Relaxed structures from a DFT study of Ta at the coincidence interface of Mo(110) with O-terminated α-quartz SiO2(0001)

They can include metastable forms and reference structures, such as a clean host or a free molecule. Learned potentials proposed many of the starting structures, and made any amorphous part.

A periodic cell (Mo100O72Si30Ta), relaxed in r2SCAN with the first 35 atoms held:
203
Lattice="-5.4572 7.7176 0 -11.8239 -5.1451 0 0.0711 -0.8247 23.7967" pbc="T T T"
Mo -11.497 -1.322 0.016
Mo -6.066 6.372 0.036
Mo -10.755 -3.882 0.142
Mo -14.227 -1.244 0.085
Mo -3.311 -1.147 0.101
Mo -9.755 1.146 0.109
Mo -10.728 4.047 0.104
Mo -8.928 -1.288 0.152
Mo -15.163 1.236 0.177
Mo -4.249 1.394 0.173
Mo -5.194 3.97 0.153
Si -12.531 -2.792 21.05
Si -7.523 -2.19 21.165
Si -2.848 -1.933 21.163
Si -14.877 1.474 21.179
Si -10.098 1.715 21.177
Si -5.642 1.717 21.191
O -11.284 -2.181 21.86
O -13.486 1.748 22.001
O -7.02 1.66 22.048
O -8.462 -3.113 22.134
O -4.182 -2.129 22.053
O -1.855 1.932 22.136
O -6.837 -1.115 22.19
O -10.925 0.724 22.181
O -9.459 2.805 22.216
O -1.784 -1.354 22.317
O -4.506 1.902 22.337
O -16.039 1.476 22.351
Mo -13.236 3.101 23.634
Mo -7.103 0.399 23.694
Mo -1.542 0.508 23.728
Mo -12.432 0.595 23.664
Mo -7.851 2.904 23.659
Mo -5.852 -2.061 23.792
Mo -11.586 2.62 2.143
Mo -11.581 -5.105 2.209
Mo -9.724 -2.567 2.226
Mo -13.321 0.014 2.23
Mo -10.666 0.044 2.244
Mo -7.89 -0.005 2.247
Mo -5.203 0.037 2.209
Mo -14.247 2.588 2.2
Mo -8.794 2.592 2.157
Mo -6.12 2.617 2.204
Mo -3.339 2.594 2.226
Mo -9.715 5.157 2.214
Mo -7.018 5.182 2.211
Mo -12.469 -2.543 2.256
Mo -7.02 -2.51 2.251
Mo -2.428 0.029 2.282
Mo -4.251 5.176 2.263
Mo -6.082 -1.274 4.447
Mo -9.742 1.32 4.439
Mo -10.624 3.879 4.436
Mo -7.914 3.881 4.446
Mo -10.629 -3.838 4.472
Mo -14.268 -1.254 4.482
Mo -11.544 -1.278 4.481
Mo -3.367 -1.255 4.465
Mo -8.834 -1.243 4.467
Mo -15.182 1.316 4.461
Mo -12.448 1.319 4.462
Mo -7.006 1.312 4.452
Mo -4.273 1.311 4.473
Mo -1.542 1.314 4.466
Mo -13.356 3.882 4.452
Mo -5.183 3.874 4.465
Mo -6.085 6.444 4.472
Mo -11.543 -5.103 6.685
Mo -9.727 -2.552 6.696
Mo -12.447 -2.544 6.697
Mo -6.998 -2.548 6.674
Mo -13.364 0.008 6.685
Mo -10.647 0.028 6.701
Mo -7.909 0.019 6.668
Mo -5.179 0.036 6.684
Mo -2.433 0.023 6.692
Mo -14.277 2.6 6.688
Mo -11.553 2.597 6.688
Mo -8.822 2.605 6.676
Mo -6.092 2.606 6.68
Mo -3.357 2.596 6.691
Mo -9.732 5.166 6.682
Mo -6.992 5.173 6.686
Mo -4.263 5.169 6.693
Mo -10.619 -3.812 8.93
Mo -14.271 -1.264 8.928
Mo -6.082 -1.286 8.906
Mo -3.367 -1.266 8.908
Mo -8.865 -1.237 8.911
Mo -15.181 1.319 8.897
Mo -12.459 1.316 8.884
Mo -9.724 1.312 8.918
Mo -7.024 1.334 8.892
Mo -4.22 1.28 8.892
Mo -13.376 3.879 8.948
Mo -10.622 3.874 8.945
Mo -7.93 3.898 8.932
Mo -5.161 3.883 8.95
Mo -6.082 6.458 8.875
Mo -11.563 -1.263 9.02
Mo -1.52 1.322 9.003
Mo -5.207 0.056 10.945
Mo -11.54 2.476 10.946
Mo -7.016 5.292 10.929
Mo -11.486 -5.13 11.025
Mo -7.899 -0.003 10.962
Mo -6.038 2.437 11.018
Mo -7.121 -2.389 11.102
Mo -13.423 0.09 11.054
Mo -14.24 2.604 11.143
Mo -4.298 5.222 11.135
Mo -9.576 -2.479 11.234
Mo -10.804 -0.002 11.204
Mo -2.292 0.029 11.159
Ta -3.413 2.561 11.244
Mo -8.801 2.756 11.263
Mo -9.772 4.975 11.256
O -10.209 -4.114 12.521
O -14.686 -0.984 12.531
O -4.1 -0.827 12.494
O -8.948 0.814 12.57
O -12.725 2.74 12.696
O -7.21 2.85 12.728
O -5.818 5.065 12.67
O -5.883 -2.793 12.795
O -0.641 0.099 12.836
O -10.184 -1.368 12.879
O -12.445 0.039 12.874
O -2.969 1.382 12.854
Si -13.554 -0.745 13.748
Si -9.318 -0.28 13.737
Si -3.68 0.19 13.709
Si -11.936 3.719 13.724
Si -6.466 3.961 13.659
Si -11.177 -4.72 13.76
O -13.001 -2.137 14.292
O -15.747 1.763 14.294
O -8.017 -0.91 14.466
O -10.747 2.952 14.52
O -5.287 3.232 14.486
O -4.927 0.659 14.613
O -2.632 -0.538 14.682
O -7.497 4.613 14.705
O -7.541 -3.455 14.82
O -10.209 0.403 14.889
O -11.513 -3.947 15.139
O -14.193 -0.066 15.056
Si -5.396 1.95 15.46
Si -7.8 -2.061 15.591
Si -15.222 1.034 15.63
Si -10.53 1.795 15.634
Si -8.059 5.838 15.574
Si -12.502 -2.783 15.676
O -4.079 -2.296 16.041
O -6.899 1.719 15.972
O -4.665 5.53 16.394
O -9.116 -2.192 16.489
O -11.867 1.581 16.483
O -11.68 -1.767 16.624
O -6.56 -1.731 16.553
O -1.918 1.836 16.567
O -14.428 1.959 16.695
O -9.342 2.18 16.653
O -4.49 2.25 16.741
O -7.159 6.168 16.864
Si -5.124 -1.978 17.221
Si -7.871 1.904 17.245
Si -10.331 -1.912 17.501
Si -13.048 1.828 17.537
Si -3.111 2.333 17.548
Si -5.696 6.065 17.522
O -4.704 -0.613 17.963
O -11.562 -5.374 18.051
O -14.738 -1.305 18.08
O -7.787 0.559 18.145
O -7.451 3.163 18.164
O -10.556 4.509 18.269
O -10.104 -0.556 18.355
O -12.793 3.2 18.358
O -10.415 -3.124 18.542
O -13.086 0.608 18.591
O -3.238 1.379 18.836
O -5.781 5.085 18.789
Si -10.953 -4.463 19.226
Si -8.778 -0.165 19.205
Si -13.914 -0.591 19.276
Si -4.081 0.08 19.271
Si -11.528 3.671 19.255
Si -6.687 3.899 19.38
O -12.973 -1.697 19.95
O -8.197 -1.511 19.866
O -10.857 2.366 19.911
O -3.004 -0.871 19.983
O -15.19 2.57 20.037
O -5.659 2.939 20.15
O -12.138 -4.151 20.268
O -5.287 0.413 20.3
O -14.86 0.032 20.435
O -8.986 0.827 20.438
O -6.404 -3.132 20.519
O -7.753 4.435 20.471

A periodic cell (Mo100O72Si30Ta), relaxed in r2SCAN with the first 35 atoms held:
203
Lattice="-5.4572 7.7176 0 -11.8239 -5.1451 0 0.0711 -0.8247 23.7967" pbc="T T T"
Mo -11.497 -1.322 0.016
Mo -6.066 6.372 0.036
Mo -10.755 -3.882 0.142
Mo -14.227 -1.244 0.085
Mo -3.311 -1.147 0.101
Mo -9.755 1.146 0.109
Mo -10.728 4.047 0.104
Mo -8.928 -1.288 0.152
Mo -15.163 1.236 0.177
Mo -4.249 1.394 0.173
Mo -5.194 3.97 0.153
Si -12.531 -2.792 21.05
Si -7.523 -2.19 21.165
Si -2.848 -1.933 21.163
Si -14.877 1.474 21.179
Si -10.098 1.715 21.177
Si -5.642 1.717 21.191
O -11.284 -2.181 21.86
O -13.486 1.748 22.001
O -7.02 1.66 22.048
O -8.462 -3.113 22.134
O -4.182 -2.129 22.053
O -1.855 1.932 22.136
O -6.837 -1.115 22.19
O -10.925 0.724 22.181
O -9.459 2.805 22.216
O -1.784 -1.354 22.317
O -4.506 1.902 22.337
O -16.039 1.476 22.351
Mo -13.236 3.101 23.634
Mo -7.103 0.399 23.694
Mo -1.542 0.508 23.728
Mo -12.432 0.595 23.664
Mo -7.851 2.904 23.659
Mo -5.852 -2.061 23.792
Mo -11.585 2.618 2.143
Mo -11.58 -5.106 2.208
Mo -9.724 -2.567 2.226
Mo -13.321 0.014 2.23
Mo -10.666 0.044 2.243
Mo -7.89 -0.006 2.249
Mo -5.202 0.036 2.208
Mo -14.249 2.585 2.2
Mo -8.794 2.591 2.155
Mo -6.119 2.615 2.205
Mo -3.338 2.594 2.225
Mo -9.714 5.156 2.215
Mo -7.018 5.181 2.21
Mo -12.468 -2.543 2.256
Mo -7.02 -2.513 2.251
Mo -2.427 0.028 2.281
Mo -4.253 5.173 2.263
Mo -9.74 1.318 4.441
Mo -7.005 1.312 4.446
Mo -10.622 3.875 4.435
Mo -7.913 3.878 4.446
Mo -10.63 -3.839 4.474
Mo -14.268 -1.255 4.48
Mo -11.543 -1.279 4.48
Mo -6.081 -1.275 4.451
Mo -3.366 -1.258 4.462
Mo -8.833 -1.245 4.466
Mo -15.182 1.317 4.46
Mo -12.447 1.315 4.458
Mo -4.271 1.308 4.474
Mo -1.541 1.312 4.465
Mo -13.354 3.881 4.453
Mo -5.182 3.873 4.462
Mo -6.084 6.441 4.475
Mo -11.543 -5.1 6.686
Mo -9.724 -2.552 6.694
Mo -7 -2.555 6.672
Mo -12.454 -2.545 6.697
Mo -13.362 0.01 6.684
Mo -10.647 0.028 6.694
Mo -7.908 0.012 6.676
Mo -5.179 0.029 6.676
Mo -2.433 0.023 6.697
Mo -14.275 2.594 6.685
Mo -11.554 2.597 6.69
Mo -8.815 2.598 6.677
Mo -6.093 2.598 6.681
Mo -3.354 2.596 6.692
Mo -9.724 5.159 6.68
Mo -6.993 5.17 6.683
Mo -4.262 5.162 6.694
Mo -10.633 -3.825 8.918
Mo -14.285 -1.279 8.943
Mo -6.069 -1.292 8.899
Mo -3.362 -1.267 8.909
Mo -8.862 -1.237 8.904
Mo -15.182 1.306 8.895
Mo -12.459 1.31 8.88
Mo -9.718 1.311 8.916
Mo -7.01 1.329 8.898
Mo -4.217 1.278 8.895
Mo -10.62 3.867 8.929
Mo -7.928 3.89 8.947
Mo -5.167 3.892 8.933
Mo -6.082 6.452 8.876
Mo -11.566 -1.263 9.017
Mo -1.522 1.321 9.003
Mo -13.383 3.889 8.964
Mo -5.186 0.032 10.945
Mo -11.53 2.488 10.937
Mo -7.006 5.305 10.937
Mo -11.486 -5.143 11.026
Mo -7.883 -0.028 10.96
Mo -13.42 0.085 11.047
Mo -5.968 2.427 11.046
Mo -7.052 -2.4 11.068
Mo -4.291 5.176 11.127
Mo -10.778 0.029 11.198
Mo -2.273 0.057 11.163
Mo -3.525 2.533 11.212
Mo -14.237 2.563 11.151
Ta -9.693 -2.503 11.263
Mo -8.797 2.765 11.251
Mo -9.77 4.985 11.267
O -10.224 -4.09 12.549
O -14.69 -0.965 12.504
O -4.104 -0.835 12.505
O -8.954 0.806 12.561
O -12.712 2.735 12.69
O -7.197 2.845 12.711
O -5.803 5.056 12.671
O -5.873 -2.794 12.807
O -0.635 0.072 12.842
O -2.948 1.371 12.831
O -10.16 -1.382 12.908
O -12.43 0.013 12.857
Si -13.562 -0.758 13.722
Si -3.672 0.202 13.7
Si -11.938 3.721 13.725
Si -6.469 3.961 13.654
Si -11.19 -4.731 13.779
Si -9.304 -0.269 13.75
O -13.007 -2.146 14.282
O -15.734 1.77 14.298
O -8.002 -0.892 14.479
O -10.756 2.957 14.535
O -5.299 3.241 14.499
O -4.919 0.673 14.605
O -2.633 -0.528 14.686
O -7.518 4.617 14.679
O -7.556 -3.449 14.807
O -10.206 0.412 14.89
O -14.182 -0.068 15.038
O -11.534 -3.959 15.152
Si -5.399 1.952 15.463
Si -7.8 -2.06 15.592
Si -15.209 1.025 15.626
Si -10.531 1.799 15.643
Si -8.061 5.841 15.563
Si -12.516 -2.78 15.674
O -4.078 -2.294 16.041
O -6.902 1.71 15.972
O -4.654 5.524 16.388
O -9.122 -2.186 16.481
O -11.861 1.573 16.497
O -11.686 -1.765 16.617
O -6.561 -1.747 16.558
O -1.931 1.844 16.567
O -14.42 1.95 16.695
O -9.34 2.183 16.658
O -4.501 2.254 16.75
O -7.15 6.154 16.849
Si -5.121 -1.982 17.223
Si -7.87 1.898 17.247
Si -10.337 -1.913 17.496
Si -13.046 1.826 17.545
Si -5.689 6.057 17.513
Si -3.12 2.338 17.552
O -11.562 -5.383 18.049
O -4.706 -0.615 17.965
O -14.743 -1.301 18.084
O -7.791 0.55 18.143
O -7.447 3.153 18.169
O -10.549 4.505 18.271
O -10.11 -0.561 18.356
O -12.793 3.202 18.36
O -10.419 -3.131 18.531
O -13.087 0.609 18.602
O -3.242 1.38 18.839
O -5.777 5.078 18.781
Si -10.955 -4.467 19.221
Si -8.783 -0.169 19.204
Si -13.917 -0.592 19.28
Si -4.084 0.079 19.272
Si -11.527 3.671 19.256
Si -6.684 3.897 19.38
O -8.204 -1.514 19.867
O -10.861 2.365 19.913
O -12.975 -1.697 19.951
O -3.006 -0.87 19.984
O -15.192 2.568 20.035
O -5.655 2.942 20.153
O -12.138 -4.15 20.265
O -5.29 0.412 20.299
O -14.863 0.029 20.44
O -8.988 0.827 20.435
O -6.401 -3.128 20.517
O -7.751 4.437 20.469

A periodic cell (Mo100O72Si30Ta), relaxed in r2SCAN with the first 35 atoms held:
203
Lattice="-5.4572 7.7176 0 -11.8239 -5.1451 0 0.0711 -0.8247 23.7967" pbc="T T T"
Mo -11.497 -1.322 0.016
Mo -6.066 6.372 0.036
Mo -10.755 -3.882 0.142
Mo -14.227 -1.244 0.085
Mo -3.311 -1.147 0.101
Mo -9.755 1.146 0.109
Mo -10.728 4.047 0.104
Mo -8.928 -1.288 0.152
Mo -15.163 1.236 0.177
Mo -4.249 1.394 0.173
Mo -5.194 3.97 0.153
Si -12.531 -2.792 21.05
Si -7.523 -2.19 21.165
Si -2.848 -1.933 21.163
Si -14.877 1.474 21.179
Si -10.098 1.715 21.177
Si -5.642 1.717 21.191
O -11.284 -2.181 21.86
O -13.486 1.748 22.001
O -7.02 1.66 22.048
O -8.462 -3.113 22.134
O -4.182 -2.129 22.053
O -1.855 1.932 22.136
O -6.837 -1.115 22.19
O -10.925 0.724 22.181
O -9.459 2.805 22.216
O -1.784 -1.354 22.317
O -4.506 1.902 22.337
O -16.039 1.476 22.351
Mo -13.236 3.101 23.634
Mo -7.103 0.399 23.694
Mo -1.542 0.508 23.728
Mo -12.432 0.595 23.664
Mo -7.851 2.904 23.659
Mo -5.852 -2.061 23.792
Mo -11.586 2.618 2.142
Mo -11.582 -5.107 2.21
Mo -9.725 -2.569 2.225
Mo -13.323 0.012 2.23
Mo -10.667 0.042 2.244
Mo -7.89 -0.008 2.248
Mo -5.203 0.036 2.209
Mo -14.248 2.585 2.2
Mo -8.795 2.59 2.156
Mo -6.12 2.615 2.205
Mo -3.339 2.593 2.226
Mo -9.714 5.155 2.214
Mo -7.019 5.18 2.21
Mo -12.469 -2.544 2.256
Mo -7.021 -2.513 2.251
Mo -2.428 0.028 2.283
Mo -4.253 5.174 2.263
Mo -6.08 -1.278 4.448
Mo -9.743 1.316 4.438
Mo -7.007 1.31 4.449
Mo -10.623 3.873 4.434
Mo -7.915 3.879 4.448
Mo -10.631 -3.84 4.472
Mo -14.271 -1.256 4.481
Mo -11.546 -1.281 4.479
Mo -3.366 -1.259 4.462
Mo -8.834 -1.246 4.465
Mo -15.184 1.314 4.462
Mo -12.448 1.313 4.463
Mo -4.274 1.308 4.473
Mo -1.545 1.311 4.466
Mo -13.357 3.879 4.452
Mo -5.186 3.872 4.464
Mo -6.084 6.443 4.473
Mo -11.551 -5.105 6.686
Mo -9.732 -2.555 6.696
Mo -6.998 -2.558 6.668
Mo -12.453 -2.547 6.7
Mo -13.364 0.005 6.684
Mo -10.644 0.024 6.705
Mo -7.909 0.009 6.664
Mo -5.178 0.027 6.673
Mo -2.439 0.02 6.697
Mo -14.282 2.594 6.683
Mo -11.555 2.594 6.682
Mo -8.822 2.595 6.676
Mo -6.095 2.596 6.678
Mo -3.36 2.594 6.697
Mo -9.729 5.155 6.683
Mo -7.002 5.167 6.688
Mo -4.268 5.163 6.695
Mo -10.624 -3.818 8.928
Mo -14.287 -1.278 8.943
Mo -8.856 -1.25 8.909
Mo -6.074 -1.301 8.892
Mo -3.366 -1.263 8.91
Mo -15.191 1.31 8.895
Mo -12.465 1.308 8.877
Mo -9.733 1.291 8.905
Mo -7.026 1.325 8.89
Mo -4.225 1.274 8.9
Mo -13.38 3.872 8.929
Mo -7.927 3.885 8.948
Mo -5.178 3.894 8.928
Mo -6.092 6.452 8.881
Mo -11.566 -1.261 9.023
Mo -1.53 1.318 9.009
Mo -10.61 3.855 8.957
Mo -5.228 0.017 10.95
Mo -11.502 -5.13 11.017
Mo -7.846 -0.031 10.963
Mo -13.447 0.083 11.048
Mo -11.586 2.479 10.95
Mo -5.992 2.455 11.016
Mo -7.036 5.302 10.954
Mo -7.091 -2.44 11.075
Mo -4.307 5.183 11.129
Mo -9.566 -2.484 11.22
Mo -10.813 -0.007 11.226
Mo -2.259 0.086 11.181
Mo -3.531 2.536 11.202
Mo -14.23 2.589 11.153
Mo -9.773 5.081 11.202
Ta -8.799 2.558 11.316
O -10.205 -4.115 12.508
O -14.711 -0.96 12.506
O -4.15 -0.839 12.518
O -8.857 0.828 12.637
O -12.747 2.667 12.746
O -7.233 2.94 12.693
O -5.807 5.112 12.696
O -5.89 -2.867 12.768
O -12.422 -0.051 12.833
O -0.645 0.128 12.834
O -2.978 1.37 12.829
O -10.135 -1.36 12.876
Si -13.575 -0.771 13.718
Si -3.691 0.196 13.7
Si -11.936 3.668 13.73
Si -6.459 4.003 13.666
Si -11.175 -4.706 13.754
Si -9.274 -0.294 13.76
O -13.053 -2.159 14.301
O -15.753 1.776 14.29
O -7.98 -0.938 14.482
O -10.724 2.92 14.515
O -5.297 3.228 14.468
O -4.93 0.664 14.617
O -2.638 -0.531 14.674
O -7.494 4.621 14.724
O -7.512 -3.483 14.841
O -10.18 0.379 14.905
O -14.176 -0.042 15.02
O -11.504 -3.928 15.131
Si -5.394 1.957 15.459
Si -7.784 -2.091 15.608
Si -15.212 1.04 15.614
Si -10.516 1.773 15.642
Si -8.058 5.856 15.579
Si -12.509 -2.782 15.678
O -4.076 -2.287 16.048
O -6.895 1.725 15.976
O -4.654 5.53 16.382
O -9.118 -2.214 16.481
O -11.86 1.562 16.479
O -11.679 -1.758 16.612
O -6.562 -1.754 16.588
O -1.903 1.823 16.591
O -14.417 1.957 16.686
O -9.338 2.171 16.666
O -4.477 2.268 16.729
O -7.148 6.188 16.86
Si -5.114 -1.981 17.236
Si -7.864 1.903 17.252
Si -10.33 -1.913 17.492
Si -13.04 1.826 17.531
Si -5.683 6.066 17.513
Si -3.106 2.336 17.551
O -11.543 -5.378 18.05
O -4.7 -0.608 17.966
O -14.728 -1.299 18.075
O -7.773 0.559 18.152
O -7.448 3.165 18.167
O -10.092 -0.554 18.339
O -12.777 3.204 18.341
O -10.531 4.508 18.286
O -10.423 -3.117 18.541
O -13.082 0.615 18.596
O -3.25 1.39 18.843
O -5.773 5.081 18.777
Si -10.95 -4.46 19.226
Si -8.774 -0.166 19.202
Si -13.91 -0.587 19.275
Si -4.082 0.084 19.277
Si -11.521 3.671 19.255
Si -6.68 3.902 19.379
O -8.201 -1.512 19.867
O -10.863 2.362 19.914
O -12.973 -1.693 19.953
O -3.003 -0.866 19.986
O -15.187 2.577 20.042
O -5.656 2.94 20.151
O -12.14 -4.151 20.265
O -5.291 0.411 20.303
O -14.862 0.034 20.431
O -8.988 0.827 20.434
O -6.406 -3.132 20.516
O -7.747 4.44 20.469

A periodic cell (Mo100O72Si30Ta), relaxed in r2SCAN with the first 35 atoms held:
203
Lattice="-5.4572 7.7176 0 -11.8239 -5.1451 0 0.0711 -0.8247 23.7967" pbc="T T T"
Mo -11.497 -1.322 0.016
Mo -6.066 6.372 0.036
Mo -10.755 -3.882 0.142
Mo -14.227 -1.244 0.085
Mo -3.311 -1.147 0.101
Mo -9.755 1.146 0.109
Mo -10.728 4.047 0.104
Mo -8.928 -1.288 0.152
Mo -15.163 1.236 0.177
Mo -4.249 1.394 0.173
Mo -5.194 3.97 0.153
Si -12.531 -2.792 21.05
Si -7.523 -2.19 21.165
Si -2.848 -1.933 21.163
Si -14.877 1.474 21.179
Si -10.098 1.715 21.177
Si -5.642 1.717 21.191
O -11.284 -2.181 21.86
O -13.486 1.748 22.001
O -7.02 1.66 22.048
O -8.462 -3.113 22.134
O -4.182 -2.129 22.053
O -1.855 1.932 22.136
O -6.837 -1.115 22.19
O -10.925 0.724 22.181
O -9.459 2.805 22.216
O -1.784 -1.354 22.317
O -4.506 1.902 22.337
O -16.039 1.476 22.351
Mo -13.236 3.101 23.634
Mo -7.103 0.399 23.694
Mo -1.542 0.508 23.728
Mo -12.432 0.595 23.664
Mo -7.851 2.904 23.659
Mo -5.852 -2.061 23.792
Mo -11.589 2.617 2.142
Mo -11.583 -5.106 2.208
Mo -9.727 -2.567 2.226
Mo -7.022 -2.512 2.248
Mo -13.324 0.012 2.231
Mo -10.669 0.044 2.241
Mo -7.894 -0.006 2.248
Mo -5.206 0.037 2.206
Mo -14.25 2.585 2.2
Mo -8.798 2.591 2.155
Mo -6.124 2.615 2.202
Mo -3.341 2.594 2.225
Mo -9.718 5.156 2.213
Mo -7.021 5.181 2.209
Mo -12.471 -2.544 2.256
Mo -2.429 0.027 2.281
Mo -4.255 5.174 2.263
Mo -6.087 -1.276 4.447
Mo -9.748 1.318 4.438
Mo -7.011 1.313 4.446
Mo -10.627 3.877 4.435
Mo -7.921 3.878 4.442
Mo -10.634 -3.841 4.474
Mo -14.273 -1.255 4.48
Mo -11.545 -1.282 4.484
Mo -3.371 -1.258 4.46
Mo -8.839 -1.244 4.46
Mo -15.186 1.316 4.459
Mo -12.451 1.314 4.461
Mo -4.277 1.31 4.468
Mo -1.546 1.313 4.462
Mo -13.36 3.88 4.455
Mo -5.189 3.875 4.462
Mo -6.09 6.442 4.476
Mo -11.553 -5.108 6.68
Mo -9.735 -2.562 6.704
Mo -7.009 -2.555 6.666
Mo -12.465 -2.545 6.695
Mo -13.371 0.007 6.688
Mo -10.652 0.022 6.699
Mo -7.922 0.012 6.667
Mo -5.189 0.028 6.67
Mo -2.448 0.026 6.688
Mo -14.278 2.589 6.681
Mo -11.56 2.592 6.687
Mo -8.828 2.601 6.675
Mo -6.101 2.602 6.673
Mo -3.365 2.595 6.688
Mo -9.735 5.158 6.678
Mo -7.001 5.172 6.684
Mo -4.265 5.163 6.695
Mo -10.615 -3.795 8.902
Mo -14.295 -1.278 8.942
Mo -6.088 -1.291 8.893
Mo -3.383 -1.27 8.899
Mo -8.866 -1.231 8.907
Mo -15.201 1.314 8.912
Mo -12.466 1.304 8.885
Mo -9.731 1.308 8.921
Mo -7.023 1.332 8.886
Mo -4.241 1.284 8.88
Mo -13.373 3.869 8.948
Mo -10.634 3.868 8.939
Mo -7.938 3.893 8.938
Mo -5.182 3.893 8.929
Mo -6.088 6.457 8.873
Mo -11.577 -1.26 9.022
Mo -1.53 1.317 8.991
Mo -5.228 0.032 10.939
Mo -7.013 5.308 10.932
Mo -7.892 0.003 10.957
Mo -5.985 2.428 11.042
Mo -11.544 2.461 10.952
Ta -11.51 -5.045 11.093
Mo -7.127 -2.397 11.095
Mo -2.388 0.009 11.091
Mo -13.429 0.069 11.06
Mo -14.241 2.584 11.14
Mo -4.304 5.156 11.126
Mo -9.575 -2.476 11.234
Mo -10.82 -0.021 11.214
Mo -3.543 2.549 11.206
Mo -8.815 2.769 11.253
Mo -9.798 4.953 11.277
O -14.695 -0.978 12.519
O -4.132 -0.842 12.496
O -10.174 -4.084 12.553
O -8.934 0.824 12.565
O -12.722 2.721 12.703
O -7.2 2.861 12.705
O -5.811 5.07 12.676
O -5.904 -2.798 12.799
O -2.948 1.349 12.791
O -10.162 -1.36 12.879
O -12.439 -0.009 12.87
O -0.56 0.101 12.918
Si -13.566 -0.785 13.736
Si -9.302 -0.265 13.736
Si -3.672 0.196 13.682
Si -11.955 3.715 13.732
Si -6.468 3.967 13.655
Si -11.099 -4.69 13.829
O -13.015 -2.177 14.296
O -15.661 1.797 14.335
O -8.006 -0.896 14.471
O -10.763 2.966 14.54
O -5.294 3.244 14.491
O -4.912 0.679 14.59
O -2.634 -0.535 14.666
O -7.516 4.611 14.689
O -7.568 -3.451 14.816
O -10.203 0.417 14.879
O -14.176 -0.099 15.06
O -11.445 -3.908 15.195
Si -5.379 1.956 15.457
Si -7.803 -2.054 15.593
Si -10.522 1.801 15.64
Si -8.058 5.845 15.56
Si -12.487 -2.771 15.694
Si -15.184 1.01 15.652
O -4.074 -2.287 16.043
O -6.875 1.71 15.983
O -4.653 5.524 16.387
O -9.118 -2.165 16.494
O -11.842 1.57 16.509
O -11.685 -1.724 16.628
O -6.557 -1.741 16.551
O -1.885 1.827 16.599
O -9.321 2.185 16.643
O -14.403 1.923 16.732
O -4.458 2.256 16.726
O -7.144 6.169 16.842
Si -5.119 -1.972 17.221
Si -7.857 1.9 17.246
Si -10.337 -1.894 17.505
Si -5.686 6.062 17.512
Si -13.02 1.819 17.565
Si -3.092 2.337 17.554
O -11.554 -5.38 18.049
O -4.705 -0.602 17.96
O -14.722 -1.296 18.077
O -7.785 0.556 18.148
O -7.445 3.159 18.168
O -10.545 4.52 18.275
O -10.108 -0.548 18.371
O -12.781 3.205 18.365
O -10.424 -3.121 18.531
O -13.055 0.609 18.629
O -3.243 1.389 18.845
O -5.779 5.084 18.78
Si -10.952 -4.461 19.221
Si -8.775 -0.163 19.21
Si -13.907 -0.589 19.283
Si -4.082 0.084 19.272
Si -11.516 3.679 19.26
Si -6.682 3.901 19.38
O -8.196 -1.513 19.865
O -10.846 2.371 19.909
O -12.975 -1.699 19.954
O -3.008 -0.87 19.982
O -15.189 2.573 20.038
O -5.655 2.942 20.153
O -12.137 -4.15 20.265
O -5.29 0.412 20.3
O -14.864 0.031 20.435
O -8.981 0.826 20.446
O -6.398 -3.129 20.525
O -7.749 4.438 20.47
